Relaxed structures: P-4m2 AlInAs2(001) [zincblende (100)] on P4/nmm BiOF(001)

4 cells of AlInAs2(001) on 5 of BiOF(001), with [010] along [120]; the film is strained by +0.7% and +0.7% in the plane and −0.8% along its normal. The learned potential PET-MAD placed the film on the substrate, for up to three pairs of terminations. DFT then relaxed up to 6 Å on each side of the interface, with the rest of the substrate held and the rest of the film rigid, and the same atoms of each slab alone.

The strained slab of P-4m2 AlInAs2(001) [zincblende (100)] alone (16 Al, 32 As and 16 In atoms), relaxed in r2SCAN+rVV10:
64
Lattice="3.7289 7.4578 0 -7.4578 3.7289 0 0 0 34.56" pbc="T T F"
In -1.734 1.353 6.77
In -3.599 6.946 6.77
As -0.627 3.567 7.04
As -4.706 4.732 7.04
As 0.888 6.596 7.04
As -2.492 9.16 7.04
Al 1.062 2.285 8.473
Al -2.667 4.149 8.473
Al 2.927 6.014 8.473
Al -0.802 7.878 8.473
As 0.12 0.425 9.841
As -3.588 2.279 9.841
As 2.006 4.144 9.841
As -1.745 6.019 9.841
In -1.734 1.351 11.427
In -5.463 3.216 11.427
In 0.13 5.08 11.427
In -3.599 6.945 11.427
As -0.802 3.216 13.015
As -4.531 5.08 13.015
As 1.062 6.945 13.015
As -2.666 8.809 13.015
Al 1.062 2.284 14.352
Al -2.666 4.148 14.352
Al 2.927 6.013 14.352
Al -0.802 7.877 14.352
As 0.13 0.419 15.69
As -3.599 2.284 15.69
As 1.995 4.148 15.69
As -1.734 6.013 15.69
In -1.734 1.351 17.278
In -5.463 3.216 17.278
In 0.13 5.08 17.278
In -3.599 6.945 17.278
As -0.802 3.216 18.866
As -4.531 5.08 18.866
As 1.062 6.945 18.866
As -2.666 8.809 18.866
Al 1.062 2.284 20.203
Al -2.666 4.148 20.203
Al 2.927 6.013 20.203
Al -0.802 7.877 20.203
As 0.13 0.419 21.541
As -3.599 2.284 21.541
As 1.995 4.148 21.541
As -1.734 6.013 21.541
In -1.734 1.351 23.129
In -5.463 3.216 23.129
In 0.13 5.08 23.129
In -3.599 6.945 23.129
As -0.791 3.228 24.716
As -4.534 5.065 24.715
As 1.059 6.93 24.715
As -2.656 8.822 24.716
Al 1.067 2.281 26.079
Al -2.661 4.151 26.077
Al 2.932 6.015 26.077
Al -0.797 7.874 26.079
As -0.212 0.592 27.493
As -3.25 2.114 27.491
As -2.076 6.185 27.493
As -5.115 7.708 27.491
In -5.463 3.21 27.694
In 0.13 5.074 27.694
